Relaxed structures from a DFT study of HfCp(NMe2)3 adsorbed on TiN(111), with a full layer of O in the places of the next N, and H on one O in three

They can include metastable forms and reference structures, such as a clean host or a free molecule. Learned potentials proposed many of the starting structures, and made any amorphous part.

A slab (C11H30HfN66O42Ti84), relaxed in r2SCAN+rVV10 with the first 84 atoms held:
234
Lattice="13.6884 0 0 -6.8442 11.8545 0 0 0 34" pbc="T T F"
O 4.563 0 5
O 1.629 0.565 5
O 12.385 1.129 5
O 9.452 1.694 5
O 6.518 2.258 5
O 3.585 2.822 5
O 0.652 3.387 5
O -2.281 3.951 5
O 8.474 4.516 5
O 5.541 5.08 5
O 2.607 5.645 5
O -0.326 6.21 5
O -3.259 6.774 5
O 7.496 7.338 5
O 4.563 7.903 5
O 1.63 8.467 5
O -1.304 9.032 5
O -4.237 9.597 5
O 6.518 10.161 5
O 3.585 10.726 5
O 0.652 11.29 5
Ti 9.126 0 5.95
Ti 6.192 0.565 5.95
Ti 3.259 1.129 5.95
Ti 0.326 1.694 5.95
Ti 11.081 2.258 5.95
Ti 8.148 2.822 5.95
Ti 5.215 3.387 5.95
Ti 2.281 3.951 5.95
Ti -0.652 4.516 5.95
Ti 10.103 5.08 5.95
Ti 7.17 5.645 5.95
Ti 4.237 6.21 5.95
Ti 1.304 6.774 5.95
Ti -1.63 7.338 5.95
Ti -4.563 7.903 5.95
Ti 6.192 8.467 5.95
Ti 3.259 9.032 5.95
Ti 0.326 9.597 5.95
Ti -2.607 10.161 5.95
Ti -5.541 10.726 5.95
Ti 5.215 11.29 5.95
N 0 0 7.17
N 10.755 0.565 7.17
N 7.822 1.129 7.17
N 4.889 1.694 7.17
N 1.956 2.258 7.17
N -0.978 2.822 7.17
N 9.777 3.387 7.17
N 6.844 3.951 7.17
N 3.911 4.516 7.17
N 0.978 5.08 7.17
N -1.956 5.645 7.17
N 8.8 6.21 7.17
N 5.867 6.774 7.17
N 2.933 7.338 7.17
N 0 7.903 7.17
N -2.933 8.467 7.17
N 7.822 9.032 7.17
N 4.889 9.597 7.17
N 1.956 10.161 7.17
N -0.978 10.726 7.17
N -3.911 11.29 7.17
Ti 4.563 0 8.389
Ti 1.629 0.565 8.389
Ti 12.385 1.129 8.389
Ti 9.452 1.694 8.389
Ti 6.518 2.258 8.389
Ti 3.585 2.822 8.389
Ti 0.652 3.387 8.389
Ti -2.281 3.951 8.389
Ti 8.474 4.516 8.389
Ti 5.541 5.08 8.389
Ti 2.607 5.645 8.389
Ti -0.326 6.21 8.389
Ti -3.259 6.774 8.389
Ti 7.496 7.338 8.389
Ti 4.563 7.903 8.389
Ti 1.63 8.467 8.389
Ti -1.304 9.032 8.389
Ti -4.237 9.597 8.389
Ti 6.518 10.161 8.389
Ti 3.585 10.726 8.389
Ti 0.652 11.29 8.389
N 9.126 0.001 9.611
N 6.198 0.564 9.61
N 3.261 1.125 9.613
N 0.326 1.695 9.613
N 11.088 2.257 9.614
N 8.15 2.82 9.61
N 5.213 3.389 9.614
N 2.289 3.952 9.614
N -0.649 4.511 9.612
N 10.103 5.083 9.612
N 7.178 5.645 9.614
N 4.238 6.205 9.613
N 1.302 6.775 9.613
N -1.622 7.338 9.613
N -4.56 7.902 9.611
N 6.193 8.465 9.611
N 3.266 9.032 9.614
N 0.329 9.592 9.614
N -2.609 10.163 9.613
N -5.537 10.726 9.611
N 5.216 11.284 9.613
Ti 10.764 0.556 10.831
Ti 4.889 1.688 10.832
Ti 1.962 2.257 10.837
Ti 9.783 3.392 10.828
Ti 6.851 3.956 10.833
Ti 0.984 5.077 10.834
Ti -1.95 5.642 10.835
Ti 8.808 6.215 10.846
Ti 5.87 6.769 10.838
Ti 2.936 7.337 10.838
Ti -2.926 8.463 10.834
Ti 7.825 9.032 10.835
Ti 4.902 9.586 10.844
Ti 1.966 10.157 10.835
Ti -0.979 10.723 10.831
Ti -3.913 11.288 10.847
Ti -6.84 11.853 10.837
Ti 7.827 1.128 10.852
Ti -0.974 2.821 10.855
Ti 3.918 4.513 10.858
Ti 0.007 7.904 10.856
N 1.647 0.553 12.069
N 12.392 1.138 12.066
N 9.448 1.685 12.057
N 6.527 2.253 12.054
N 3.591 2.831 12.07
N 0.644 3.38 12.069
N -2.267 3.942 12.065
N 8.477 4.515 12.07
N 5.534 5.075 12.07
N 2.621 5.634 12.07
N -0.319 6.221 12.07
N -3.269 6.766 12.065
N 7.51 7.323 12.066
N 4.567 7.917 12.069
N 1.622 8.462 12.07
N -1.291 9.021 12.067
N -4.229 9.609 12.065
N 6.507 10.155 12.065
N 3.584 10.725 12.074
N 0.661 11.295 12.059
N -2.278 11.853 12.069
Ti 3.289 1.205 13.248
Ti 0.394 1.633 13.246
Ti 11.006 2.228 13.236
Ti 5.282 3.332 13.239
Ti -0.634 4.597 13.248
Ti 10.166 5.022 13.236
Ti 4.26 6.291 13.248
Ti 1.373 6.719 13.248
Ti -1.71 7.31 13.249
Ti -4.545 7.984 13.24
Ti 6.26 8.412 13.241
Ti 3.181 9.01 13.25
Ti 0.345 9.676 13.244
Ti -2.538 10.111 13.241
Ti -5.619 10.696 13.245
Ti 5.227 11.365 13.239
Ti 6.186 0.557 13.267
Ti 8.151 2.832 13.275
Ti 2.203 3.92 13.252
Ti 7.097 5.605 13.253
Ti 2.283 11.853 13.305
O 10.758 0.558 14.273
O 7.824 1.137 14.305
O 4.903 1.683 14.286
O 1.967 2.251 14.277
O 9.784 3.38 14.264
O 6.859 3.939 14.291
O 0.984 5.077 14.277
O -1.955 5.637 14.279
O 5.878 6.768 14.277
O 2.94 7.339 14.277
O -2.928 8.468 14.274
O 7.829 9.028 14.275
O 1.963 10.165 14.287
O -0.975 10.721 14.269
O 6.844 11.851 14.278
O -0.971 2.821 14.377
O 3.917 4.514 14.383
O 8.811 6.214 14.379
O 0.004 7.898 14.38
O 4.899 9.59 14.384
O -3.909 11.284 14.382
H -0.954 2.831 15.338
H 3.891 4.548 15.343
H 8.836 6.279 15.337
H 0.006 7.878 15.341
H 4.942 9.555 15.343
H -3.951 11.262 15.342
H 7.428 1.52 16.01
H 5.549 0.167 16.241
H 11.906 0.983 16.253
H 3.428 10.977 16.286
H 5.27 2.46 16.375
H 9.311 3.028 16.436
H 8.569 4.598 16.685
H 0.187 11.228 16.749
H 10.337 4.381 16.828
H 6.563 3.538 16.92
C 6.331 0.171 17.001
N 7.038 1.475 16.979
C 6.065 2.589 17.114
C 9.361 3.936 17.062
C 11.626 1.261 17.275
H 11.668 2.348 17.383
C 3.338 11.201 17.355
N 10.292 0.778 17.581
H 2.357 10.824 17.667
H 4.104 10.642 17.915
H 12.368 0.825 17.96
H -0.949 11.851 17.984
H 5.645 2.586 18.121
Hf 8.742 1.703 18.45
N 9.202 3.639 18.48
H 8.609 5.571 19.067
H 10.346 5.259 19.172
C 9.357 4.803 19.312
H 0.794 10.881 19.671
H 5.961 1.104 19.984
C 7.899 0.001 20.058
C 7.014 1.099 20.22
H 9.247 4.544 20.365
C 9.179 0.403 20.504
H 3.228 11.651 20.501
C 7.744 2.175 20.759
C 9.087 1.754 20.92
H 7.356 3.159 20.973
H 9.903 2.356 21.292

A slab (C11H30HfN66O42Ti84), relaxed in r2SCAN+rVV10 with the first 84 atoms held:
234
Lattice="13.6884 0 0 -6.8442 11.8545 0 0 0 34" pbc="T T F"
O 4.563 0 5
O 1.629 0.565 5
O 12.385 1.129 5
O 9.452 1.694 5
O 6.518 2.258 5
O 3.585 2.822 5
O 0.652 3.387 5
O -2.281 3.951 5
O 8.474 4.516 5
O 5.541 5.08 5
O 2.607 5.645 5
O -0.326 6.21 5
O -3.259 6.774 5
O 7.496 7.338 5
O 4.563 7.903 5
O 1.63 8.467 5
O -1.304 9.032 5
O -4.237 9.597 5
O 6.518 10.161 5
O 3.585 10.726 5
O 0.652 11.29 5
Ti 9.126 0 5.95
Ti 6.192 0.565 5.95
Ti 3.259 1.129 5.95
Ti 0.326 1.694 5.95
Ti 11.081 2.258 5.95
Ti 8.148 2.822 5.95
Ti 5.215 3.387 5.95
Ti 2.281 3.951 5.95
Ti -0.652 4.516 5.95
Ti 10.103 5.08 5.95
Ti 7.17 5.645 5.95
Ti 4.237 6.21 5.95
Ti 1.304 6.774 5.95
Ti -1.63 7.338 5.95
Ti -4.563 7.903 5.95
Ti 6.192 8.467 5.95
Ti 3.259 9.032 5.95
Ti 0.326 9.597 5.95
Ti -2.607 10.161 5.95
Ti -5.541 10.726 5.95
Ti 5.215 11.29 5.95
N 0 0 7.17
N 10.755 0.565 7.17
N 7.822 1.129 7.17
N 4.889 1.694 7.17
N 1.956 2.258 7.17
N -0.978 2.822 7.17
N 9.777 3.387 7.17
N 6.844 3.951 7.17
N 3.911 4.516 7.17
N 0.978 5.08 7.17
N -1.956 5.645 7.17
N 8.8 6.21 7.17
N 5.867 6.774 7.17
N 2.933 7.338 7.17
N 0 7.903 7.17
N -2.933 8.467 7.17
N 7.822 9.032 7.17
N 4.889 9.597 7.17
N 1.956 10.161 7.17
N -0.978 10.726 7.17
N -3.911 11.29 7.17
Ti 4.563 0 8.389
Ti 1.629 0.565 8.389
Ti 12.385 1.129 8.389
Ti 9.452 1.694 8.389
Ti 6.518 2.258 8.389
Ti 3.585 2.822 8.389
Ti 0.652 3.387 8.389
Ti -2.281 3.951 8.389
Ti 8.474 4.516 8.389
Ti 5.541 5.08 8.389
Ti 2.607 5.645 8.389
Ti -0.326 6.21 8.389
Ti -3.259 6.774 8.389
Ti 7.496 7.338 8.389
Ti 4.563 7.903 8.389
Ti 1.63 8.467 8.389
Ti -1.304 9.032 8.389
Ti -4.237 9.597 8.389
Ti 6.518 10.161 8.389
Ti 3.585 10.726 8.389
Ti 0.652 11.29 8.389
N 6.199 0.561 9.608
N 3.259 1.123 9.611
N 0.325 1.695 9.614
N 11.088 2.257 9.615
N 8.151 2.82 9.607
N 5.214 3.389 9.61
N 2.288 3.952 9.612
N -0.649 4.511 9.613
N 10.104 5.085 9.612
N 7.178 5.648 9.613
N 4.238 6.207 9.613
N 1.302 6.776 9.614
N -1.622 7.338 9.614
N -4.559 7.902 9.613
N 6.193 8.465 9.612
N 3.266 9.031 9.616
N 0.328 9.593 9.616
N -2.61 10.163 9.613
N -5.538 10.725 9.611
N 5.216 11.283 9.615
N 2.283 11.853 9.61
Ti 10.763 0.557 10.832
Ti 7.828 1.126 10.846
Ti 4.888 1.685 10.822
Ti 1.959 2.256 10.834
Ti 9.785 3.394 10.828
Ti 6.852 3.958 10.823
Ti 0.985 5.076 10.838
Ti -1.949 5.642 10.836
Ti 8.807 6.213 10.848
Ti 5.87 6.771 10.84
Ti 2.936 7.336 10.844
Ti -2.924 8.464 10.837
Ti 7.823 9.031 10.837
Ti 4.903 9.585 10.845
Ti 1.967 10.153 10.835
Ti -0.984 10.723 10.834
Ti -3.914 11.287 10.848
Ti -6.84 11.852 10.839
Ti -0.974 2.819 10.857
Ti 3.918 4.513 10.855
Ti 0.008 7.906 10.858
N 6.528 2.249 12.04
N 1.645 0.552 12.067
N 12.392 1.138 12.07
N 9.451 1.682 12.052
N 3.588 2.828 12.057
N 0.645 3.38 12.071
N -2.266 3.942 12.067
N 8.478 4.516 12.067
N 5.536 5.078 12.061
N 2.622 5.633 12.071
N -0.32 6.22 12.072
N -3.268 6.766 12.067
N 7.508 7.324 12.069
N 4.566 7.914 12.075
N 1.621 8.462 12.074
N -1.291 9.022 12.071
N -4.229 9.608 12.066
N 6.504 10.154 12.069
N 3.583 10.726 12.078
N 0.661 11.295 12.059
N -2.275 11.853 12.069
Ti 3.294 1.198 13.23
Ti 0.398 1.635 13.247
Ti 11.004 2.228 13.242
Ti 5.277 3.335 13.21
Ti 2.211 3.924 13.249
Ti 10.167 5.02 13.241
Ti 7.098 5.601 13.246
Ti -4.545 7.983 13.242
Ti 6.257 8.409 13.249
Ti 0.342 9.678 13.248
Ti -2.54 10.113 13.245
Ti -5.62 10.695 13.247
Ti 5.224 11.369 13.247
Ti 9.125 0.002 13.314
Ti 6.185 0.56 13.277
Ti 8.16 2.832 13.252
Ti -0.634 4.595 13.251
Ti 4.255 6.281 13.254
Ti 1.372 6.72 13.25
Ti -1.71 7.312 13.252
Ti 3.179 9.011 13.254
O 10.753 0.561 14.281
O 7.815 1.144 14.262
O 4.911 1.704 14.293
O 1.972 2.255 14.283
O 9.779 3.382 14.274
O 6.844 3.928 14.29
O 0.985 5.074 14.279
O -1.953 5.639 14.277
O 5.878 6.761 14.285
O 2.941 7.334 14.286
O -2.927 8.468 14.275
O 7.829 9.026 14.276
O 1.963 10.168 14.282
O -0.977 10.74 14.288
O -6.84 11.852 14.275
O -0.973 2.816 14.381
O 3.933 4.483 14.365
O 8.809 6.207 14.383
O 0.003 7.901 14.384
O 4.894 9.593 14.384
O -3.914 11.281 14.378
H -0.986 2.803 15.342
H 4.022 4.305 15.319
H 8.853 6.263 15.341
H -0.002 7.899 15.345
H 4.899 9.604 15.346
H -3.955 11.238 15.339
H 6.934 2.312 15.803
H 2.762 1.615 16.144
H 4.947 0.041 16.176
H 5.059 5.943 16.336
H 8.97 3.318 16.429
H 2.553 5.445 16.377
H 8.785 1.056 16.593
H 7.595 4.396 16.627
H 7.242 0.232 16.796
N 7.123 2.348 16.815
H 2.071 3.822 16.852
C 4.436 0.44 17.044
C 3.279 1.256 17.027
C 8.059 3.488 17.007
C 7.834 1.081 17.128
C 2.681 4.676 17.146
N 4.083 4.285 17.28
C 4.958 5.465 17.317
H 5.971 5.192 17.647
Hf 5.141 2.676 17.903
H 4.584 6.207 18.033
H 8.285 3.59 18.07
H 2.303 5.083 18.093
H 8.017 1.024 18.203
C 4.823 0.263 18.397
C 2.965 1.591 18.367
H 2.147 2.219 18.688
H -1.175 11.539 18.74
C 3.916 0.973 19.216
N 5.89 3.283 19.694
H 4.873 5.115 19.881
H 6.873 1.439 19.994
H 3.951 1.045 20.293
C 6.658 2.371 20.52
C 5.535 4.466 20.451
H 6.426 5.047 20.729
H 7.621 2.813 20.811
H 6.122 2.113 21.446
H 5.02 4.195 21.384

A slab (C11H30HfN66O42Ti84), relaxed in r2SCAN+rVV10 with the first 84 atoms held:
234
Lattice="13.6884 0 0 -6.8442 11.8545 0 0 0 34" pbc="T T F"
O 4.563 0 5
O 1.629 0.565 5
O 12.385 1.129 5
O 9.452 1.694 5
O 6.518 2.258 5
O 3.585 2.822 5
O 0.652 3.387 5
O -2.281 3.951 5
O 8.474 4.516 5
O 5.541 5.08 5
O 2.607 5.645 5
O -0.326 6.21 5
O -3.259 6.774 5
O 7.496 7.338 5
O 4.563 7.903 5
O 1.63 8.467 5
O -1.304 9.032 5
O -4.237 9.597 5
O 6.518 10.161 5
O 3.585 10.726 5
O 0.652 11.29 5
Ti 9.126 0 5.95
Ti 6.192 0.565 5.95
Ti 3.259 1.129 5.95
Ti 0.326 1.694 5.95
Ti 11.081 2.258 5.95
Ti 8.148 2.822 5.95
Ti 5.215 3.387 5.95
Ti 2.281 3.951 5.95
Ti -0.652 4.516 5.95
Ti 10.103 5.08 5.95
Ti 7.17 5.645 5.95
Ti 4.237 6.21 5.95
Ti 1.304 6.774 5.95
Ti -1.63 7.338 5.95
Ti -4.563 7.903 5.95
Ti 6.192 8.467 5.95
Ti 3.259 9.032 5.95
Ti 0.326 9.597 5.95
Ti -2.607 10.161 5.95
Ti -5.541 10.726 5.95
Ti 5.215 11.29 5.95
N 0 0 7.17
N 10.755 0.565 7.17
N 7.822 1.129 7.17
N 4.889 1.694 7.17
N 1.956 2.258 7.17
N -0.978 2.822 7.17
N 9.777 3.387 7.17
N 6.844 3.951 7.17
N 3.911 4.516 7.17
N 0.978 5.08 7.17
N -1.956 5.645 7.17
N 8.8 6.21 7.17
N 5.867 6.774 7.17
N 2.933 7.338 7.17
N 0 7.903 7.17
N -2.933 8.467 7.17
N 7.822 9.032 7.17
N 4.889 9.597 7.17
N 1.956 10.161 7.17
N -0.978 10.726 7.17
N -3.911 11.29 7.17
Ti 4.563 0 8.389
Ti 1.629 0.565 8.389
Ti 12.385 1.129 8.389
Ti 9.452 1.694 8.389
Ti 6.518 2.258 8.389
Ti 3.585 2.822 8.389
Ti 0.652 3.387 8.389
Ti -2.281 3.951 8.389
Ti 8.474 4.516 8.389
Ti 5.541 5.08 8.389
Ti 2.607 5.645 8.389
Ti -0.326 6.21 8.389
Ti -3.259 6.774 8.389
Ti 7.496 7.338 8.389
Ti 4.563 7.903 8.389
Ti 1.63 8.467 8.389
Ti -1.304 9.032 8.389
Ti -4.237 9.597 8.389
Ti 6.518 10.161 8.389
Ti 3.585 10.726 8.389
Ti 0.652 11.29 8.389
N 9.126 0.002 9.614
N 6.199 0.564 9.614
N 3.26 1.126 9.609
N 0.325 1.694 9.614
N 11.088 2.258 9.614
N 8.151 2.817 9.612
N 5.213 3.389 9.613
N 2.289 3.952 9.613
N -0.651 4.512 9.613
N 10.102 5.082 9.613
N 7.177 5.644 9.613
N 4.24 6.209 9.61
N 1.304 6.772 9.612
N -1.622 7.338 9.613
N -4.561 7.899 9.613
N 6.19 8.47 9.614
N 3.262 9.033 9.613
N 0.329 9.59 9.612
N -2.607 10.162 9.61
N -5.535 10.725 9.611
N 5.216 11.286 9.613
Ti 10.763 0.563 10.838
Ti 4.893 1.695 10.829
Ti 1.962 2.261 10.833
Ti 9.782 3.383 10.834
Ti 6.849 3.947 10.835
Ti 3.918 4.524 10.844
Ti 0.981 5.075 10.836
Ti -1.953 5.643 10.837
Ti 5.874 6.771 10.836
Ti 2.938 7.336 10.835
Ti 0.01 7.898 10.849
Ti -2.922 8.46 10.83
Ti 7.82 9.029 10.83
Ti 4.886 9.595 10.848
Ti 1.96 10.16 10.84
Ti -0.965 10.717 10.829
Ti -3.906 11.289 10.85
Ti 6.844 11.848 10.834
Ti 7.825 1.127 10.857
Ti -0.971 2.82 10.856
Ti 8.805 6.21 10.855
N 1.641 0.558 12.06
N 12.39 1.138 12.07
N 9.443 1.687 12.07
N 6.533 2.249 12.064
N 3.588 2.815 12.069
N 0.642 3.381 12.067
N -2.268 3.94 12.07
N 8.48 4.526 12.07
N 5.53 5.073 12.065
N 2.621 5.632 12.064
N -0.321 6.222 12.069
N -3.267 6.767 12.066
N 7.508 7.328 12.067
N 4.571 7.916 12.067
N 1.619 8.463 12.069
N -1.298 9.029 12.071
N -4.234 9.601 12.054
N 6.524 10.16 12.074
N 3.603 10.715 12.072
N 0.66 11.298 12.069
N -2.286 11.853 12.054
Ti 6.121 0.536 13.233
Ti 0.389 1.638 13.24
Ti 5.274 3.326 13.232
Ti 2.211 3.917 13.234
Ti 10.171 5.026 13.247
Ti 7.089 5.615 13.249
Ti 4.257 6.291 13.244
Ti 1.371 6.717 13.242
Ti -1.708 7.316 13.246
Ti -4.545 7.98 13.239
Ti 6.264 8.419 13.243
Ti 3.181 9.003 13.25
Ti 0.335 9.678 13.25
Ti 3.261 1.14 13.298
Ti 11.004 2.228 13.25
Ti 8.165 2.903 13.251
Ti -0.629 4.598 13.251
Ti -2.59 10.15 13.263
Ti -5.55 10.723 13.285
Ti 5.244 11.367 13.252
Ti 2.349 11.797 13.251
O 10.767 0.56 14.276
O 4.89 1.685 14.275
O 1.967 2.253 14.281
O 9.784 3.385 14.276
O 6.841 3.941 14.278
O 0.99 5.071 14.28
O -1.949 5.646 14.276
O 5.874 6.774 14.274
O 2.94 7.332 14.276
O -2.932 8.47 14.276
O 7.831 9.029 14.274
O 1.957 10.157 14.278
O -0.981 10.724 14.293
O -3.895 11.285 14.287
O -6.829 11.848 14.289
O 7.829 1.129 14.384
O -0.975 2.822 14.385
O 3.922 4.516 14.368
O 8.802 6.204 14.38
O 0.006 7.896 14.382
O 4.893 9.591 14.383
H 7.853 1.157 15.346
H -1.017 2.836 15.345
H 3.904 4.543 15.329
H 8.796 6.173 15.341
H 0.036 7.866 15.342
H 4.877 9.58 15.344
H -3.559 10.98 15.915
H 6.04 0.056 16.237
H 2.17 3.853 16.317
H 0.888 1.743 16.426
H 5.45 2.644 16.357
H -5.114 9.267 16.527
H -2.955 8.753 16.562
H -5.712 10.909 16.605
H -1.672 9.917 16.872
N -3.628 10.725 16.93
C 5.942 0.639 17.146
C -5.017 10.21 17.068
C 5.618 2.013 17.217
C -2.673 9.614 17.171
C 2.598 3.67 17.31
H 3.629 4.026 17.344
C 1.185 1.747 17.481
N 2.54 2.266 17.643
H 1.11 0.714 17.85
H 2.017 4.266 18.028
H 0.464 2.331 18.071
H -5.258 10.072 18.124
Hf 3.673 0.717 18.177
H -2.685 9.339 18.229
C 6.06 0.152 18.476
C 5.506 2.367 18.582
H -0.533 10.995 18.76
H 5.249 3.342 18.969
C 5.789 1.218 19.364
N 2.889 0.09 19.948
H 1.327 1.49 20.12
H -2.445 10.498 20.233
H 5.785 1.165 20.442
C 1.78 0.673 20.68
C -3.315 10.915 20.745
H -5.843 11.78 20.889
H -4.005 10.084 20.951
H 2.112 1.073 21.648
H -2.976 11.307 21.716

A slab (C11H30HfN66O42Ti84), relaxed in r2SCAN+rVV10 with the first 84 atoms held:
234
Lattice="13.6884 0 0 -6.8442 11.8545 0 0 0 34" pbc="T T F"
O 4.563 0 5
O 1.629 0.565 5
O 12.385 1.129 5
O 9.452 1.694 5
O 6.518 2.258 5
O 3.585 2.822 5
O 0.652 3.387 5
O -2.281 3.951 5
O 8.474 4.516 5
O 5.541 5.08 5
O 2.607 5.645 5
O -0.326 6.21 5
O -3.259 6.774 5
O 7.496 7.338 5
O 4.563 7.903 5
O 1.63 8.467 5
O -1.304 9.032 5
O -4.237 9.597 5
O 6.518 10.161 5
O 3.585 10.726 5
O 0.652 11.29 5
Ti 9.126 0 5.95
Ti 6.192 0.565 5.95
Ti 3.259 1.129 5.95
Ti 0.326 1.694 5.95
Ti 11.081 2.258 5.95
Ti 8.148 2.822 5.95
Ti 5.215 3.387 5.95
Ti 2.281 3.951 5.95
Ti -0.652 4.516 5.95
Ti 10.103 5.08 5.95
Ti 7.17 5.645 5.95
Ti 4.237 6.21 5.95
Ti 1.304 6.774 5.95
Ti -1.63 7.338 5.95
Ti -4.563 7.903 5.95
Ti 6.192 8.467 5.95
Ti 3.259 9.032 5.95
Ti 0.326 9.597 5.95
Ti -2.607 10.161 5.95
Ti -5.541 10.726 5.95
Ti 5.215 11.29 5.95
N 0 0 7.17
N 10.755 0.565 7.17
N 7.822 1.129 7.17
N 4.889 1.694 7.17
N 1.956 2.258 7.17
N -0.978 2.822 7.17
N 9.777 3.387 7.17
N 6.844 3.951 7.17
N 3.911 4.516 7.17
N 0.978 5.08 7.17
N -1.956 5.645 7.17
N 8.8 6.21 7.17
N 5.867 6.774 7.17
N 2.933 7.338 7.17
N 0 7.903 7.17
N -2.933 8.467 7.17
N 7.822 9.032 7.17
N 4.889 9.597 7.17
N 1.956 10.161 7.17
N -0.978 10.726 7.17
N -3.911 11.29 7.17
Ti 4.563 0 8.389
Ti 1.629 0.565 8.389
Ti 12.385 1.129 8.389
Ti 9.452 1.694 8.389
Ti 6.518 2.258 8.389
Ti 3.585 2.822 8.389
Ti 0.652 3.387 8.389
Ti -2.281 3.951 8.389
Ti 8.474 4.516 8.389
Ti 5.541 5.08 8.389
Ti 2.607 5.645 8.389
Ti -0.326 6.21 8.389
Ti -3.259 6.774 8.389
Ti 7.496 7.338 8.389
Ti 4.563 7.903 8.389
Ti 1.63 8.467 8.389
Ti -1.304 9.032 8.389
Ti -4.237 9.597 8.389
Ti 6.518 10.161 8.389
Ti 3.585 10.726 8.389
Ti 0.652 11.29 8.389
N 9.124 0.001 9.61
N 6.198 0.565 9.613
N 3.262 1.124 9.614
N 0.326 1.697 9.614
N 11.089 2.26 9.613
N 8.149 2.819 9.612
N 5.213 3.388 9.614
N 2.288 3.95 9.615
N -0.648 4.515 9.611
N 10.105 5.079 9.611
N 7.177 5.645 9.615
N 4.239 6.205 9.614
N 1.3 6.775 9.612
N -1.627 7.339 9.612
N 9.127 7.898 9.615
N 6.194 8.467 9.61
N 3.265 9.03 9.608
N 0.325 9.591 9.611
N -2.609 10.163 9.615
N -5.535 10.727 9.617
N 5.219 11.288 9.608
Ti 0.005 0.008 10.834
Ti 10.763 0.57 10.823
Ti 4.896 1.689 10.84
Ti 1.961 2.253 10.84
Ti -0.971 2.828 10.847
Ti 9.781 3.385 10.836
Ti 6.847 3.95 10.841
Ti 0.985 5.076 10.835
Ti -1.953 5.644 10.836
Ti 8.815 6.2 10.843
Ti 5.877 6.769 10.832
Ti 2.927 7.334 10.829
Ti -0.002 7.902 10.849
Ti -2.93 8.467 10.839
Ti 7.831 9.025 10.833
Ti 4.895 9.596 10.847
Ti 1.953 10.153 10.823
Ti -0.974 10.724 10.838
Ti 7.829 1.126 10.854
Ti 3.918 4.516 10.856
Ti -3.909 11.288 10.86
N 3.596 10.719 12.041
N 1.643 0.555 12.073
N 12.388 1.124 12.07
N 9.446 1.691 12.057
N 6.533 2.246 12.07
N 3.592 2.833 12.073
N 0.641 3.378 12.068
N -2.269 3.939 12.066
N 8.478 4.53 12.07
N 5.532 5.075 12.07
N 2.62 5.633 12.067
N -0.319 6.221 12.066
N -3.274 6.77 12.068
N 7.494 7.341 12.076
N 4.574 7.906 12.053
N 1.631 8.466 12.067
N -1.288 9.021 12.071
N -4.231 9.608 12.073
N 6.515 10.153 12.059
N 0.654 11.295 12.061
N -2.288 11.849 12.075
Ti 0.387 1.634 13.249
Ti 11.015 2.216 13.23
Ti 8.166 2.897 13.247
Ti 5.283 3.333 13.249
Ti -0.634 4.596 13.245
Ti 10.168 5.024 13.245
Ti 7.091 5.626 13.248
Ti 4.255 6.288 13.243
Ti 1.372 6.724 13.24
Ti -1.709 7.309 13.244
Ti -4.555 7.985 13.248
Ti 0.36 9.671 13.244
Ti -5.621 10.7 13.248
Ti 2.343 11.803 13.21
Ti 6.123 0.539 13.254
Ti 3.278 1.209 13.256
Ti 2.201 3.924 13.251
Ti 6.19 8.471 13.316
Ti 3.249 9.019 13.254
Ti -2.537 10.103 13.251
Ti 5.217 11.297 13.279
O 13.676 -0.001 14.289
O 10.749 0.544 14.292
O 4.902 1.69 14.287
O 1.958 2.254 14.278
O 9.783 3.377 14.281
O 6.853 3.953 14.278
O 0.984 5.083 14.274
O -1.949 5.639 14.276
O 5.872 6.78 14.281
O 2.939 7.341 14.273
O -2.93 8.463 14.276
O 7.818 9.026 14.28
O 4.873 9.602 14.264
O 1.98 10.168 14.29
O -0.961 10.719 14.284
O 7.855 1.113 14.365
O -0.973 2.828 14.38
O 3.915 4.513 14.382
O 8.805 6.207 14.382
O 0.003 7.895 14.383
O -3.907 11.285 14.385
H 8.016 1.04 15.323
H -0.951 2.877 15.341
H 3.91 4.51 15.343
H 8.809 6.225 15.343
H -0.045 7.832 15.341
H -3.916 11.279 15.346
H 3.564 10.352 15.814
H 10.38 2.69 16.147
H 12.293 0.806 16.218
H -0.301 11.528 16.325
H 6.56 2.221 16.367
H 2.949 8.16 16.425
H 5.131 8.748 16.619
H 1.637 9.312 16.62
N 3.561 10.153 16.824
H 5.666 10.415 16.809
H 8.052 3.005 16.873
C 10.808 2.25 17.042
C 2.612 9.022 17.006
C 11.811 1.252 17.079
C 4.934 9.684 17.145
C 7.324 2.243 17.151
N 7.971 0.941 17.297
C 0.134 11.712 17.314
H 0.59 10.767 17.645
Hf 9.731 0.177 17.936
H 6.169 0.078 18.021
H 6.835 2.536 18.089
H 2.548 8.777 18.067
H 5.02 9.523 18.221
C 12.044 0.917 18.438
C 10.413 2.516 18.376
H 9.652 3.217 18.683
H 12.758 0.188 18.794
C 11.181 1.697 19.241
N 2.435 11.166 19.721
H 0.417 11.748 19.878
H 4.44 10.595 20.057
H 11.109 1.664 20.318
C 1.186 11.239 20.455
C 3.471 10.597 20.561
H 0.814 10.238 20.714
H 3.239 9.556 20.827
H 1.318 11.79 21.398
H 3.585 11.158 21.501
